Relaxed crystal structures

TiV2AlC2 (P63/mmc), relaxed in r2SCAN:
{"group": "P6_3/mmc", "cell": {"a": 2.948, "c": 18.055}, "sites": [["Ti", "2a", 0, 0, 0], ["Al", "2b", 0, 0, 0.25], ["V", "4f", "1/3", "2/3", 0.1316], ["C", "4f", "1/3", "2/3", 0.5733]]}

TiV4Al2C3 (R-3m), relaxed in r2SCAN:
{"group": "R-3m", "cell": {"a": 2.925, "c": 46.714}, "sites": [["Ti", "3a", 0, 0, 0], ["V", "6c", 0, 0, 0.2821], ["V", "6c", 0, 0, 0.1903], ["Al", "6c", 0, 0, 0.0971], ["C", "6c", 0, 0, 0.3618], ["C", "3b", 0, 0, 0.5]]}

TiVB4 (P6/mmm), relaxed in r2SCAN:
{"group": "P6/mmm", "cell": {"a": 3.007, "c": 12.45}, "sites": [["Ti", "2e", 0, 0, 0.1305], ["V", "2e", 0, 0, 0.3809], ["B", "2c", "1/3", "2/3", 0], ["B", "4h", "1/3", "2/3", 0.258], ["B", "2d", "1/3", "2/3", 0.5]]}

TiVPt4 (Pmmm), relaxed in PBEsol:
{"group": "Pmmm", "cell": {"a": 2.747, "b": 8.421, "c": 3.774}, "sites": [["Ti", "1a", 0, 0, 0], ["V", "1h", 0.5, 0.5, 0.5], ["Pt", "2m", 0, 0.3414, 0], ["Pt", "2p", 0.5, 0.8363, 0.5]]}

TiV2Pt6 (Immm), relaxed in r2SCAN:
{"group": "Immm", "cell": {"a": 2.756, "b": 25.346, "c": 3.807}, "sites": [["Ti", "2a", 0, 0, 0], ["V", "4g", 0, 0.3326, 0], ["Pt", "4g", 0, 0.1143, 0], ["Pt", "4g", 0, 0.2211, 0], ["Pt", "4g", 0, 0.4453, 0]]}

TiV2Ni6 (Immm), relaxed in r2SCAN:
{"group": "Immm", "cell": {"a": 2.662, "b": 23.055, "c": 3.364}, "sites": [["Ti", "2a", 0, 0, 0], ["V", "4g", 0, 0.3323, 0], ["Ni", "4g", 0, 0.1137, 0], ["Ni", "4g", 0, 0.2227, 0], ["Ni", "4g", 0, 0.4422, 0]]}

TiV2B6 (Cmmm), relaxed in PBEsol:
{"group": "Cmmm", "cell": {"a": 2.994, "b": 15.549, "c": 3.051}, "sites": [["Ti", "2a", 0, 0, 0], ["V", "4i", 0, 0.3319, 0], ["B", "4j", 0, 0.1122, 0.5], ["B", "4j", 0, 0.2225, 0.5], ["B", "4j", 0, 0.4436, 0.5]]}

TiVB2 (Amm2), relaxed in PBEsol:
{"group": "Amm2", "cell": {"a": 2.987, "b": 3.115, "c": 8.233}, "sites": [["Ti", "2a", 0, 0, 0.148], ["V", "2b", 0.5, 0, 0.8555], ["B", "2a", 0, 0, 0.436], ["B", "2b", 0.5, 0, 0.5552]]}

TiV3B4 (Pmm2), relaxed in PBEsol:
{"group": "Pmm2", "cell": {"a": 2.971, "b": 3.054, "c": 8.11}, "sites": [["Ti", "1a", 0, 0, 0.148], ["V", "1b", 0, 0.5, 0.6461], ["V", "1c", 0.5, 0, 0.8485], ["V", "1d", 0.5, 0.5, 0.3576], ["B", "1a", 0, 0, 0.4404], ["B", "1b", 0, 0.5, 0.9313], ["B", "1c", 0.5, 0, 0.5631], ["B", "1d", 0.5, 0.5, 0.0521]]}

Ti2VB3 (Cmcm), relaxed in r2SCAN:
{"group": "Cmcm", "cell": {"a": 3.184, "b": 25.05, "c": 3.014}, "sites": [["Ti", "4c", 0, 0.0497, 0.25], ["Ti", "4c", 0, 0.7141, 0.25], ["V", "4c", 0, 0.3817, 0.25], ["B", "4c", 0, 0.1447, 0.25], ["B", "4c", 0, 0.4804, 0.25], ["B", "4c", 0, 0.816, 0.25]]}

TiVB2 (Pmma), relaxed in PBEsol:
{"group": "Pmma", "cell": {"a": 2.992, "b": 3.115, "c": 8.223}, "sites": [["Ti", "2e", 0.25, 0, 0.1516], ["V", "2f", 0.25, 0.5, 0.6415], ["B", "2e", 0.25, 0, 0.4396], ["B", "2f", 0.25, 0.5, 0.9407]]}

TiVB2 (Amm2), relaxed in r2SCAN:
{"group": "Amm2", "cell": {"a": 2.998, "b": 3.134, "c": 8.284}, "sites": [["Ti", "2a", 0, 0, 0.148], ["V", "2b", 0.5, 0, 0.8554], ["B", "2a", 0, 0, 0.436], ["B", "2b", 0.5, 0, 0.5543]]}

TiVB2 (P21/m), relaxed in r2SCAN:
{"group": "P2_1/m", "cell": {"a": 4.404, "b": 3.002, "c": 6.274, "beta": 110.29}, "sites": [["Ti", "2e", 0.2158, 0.25, 0.4231], ["V", "2e", 0.7261, 0.25, 0.932], ["B", "2e", 0.1664, 0.25, 0.7896], ["B", "2e", 0.6521, 0.25, 0.2697]]}
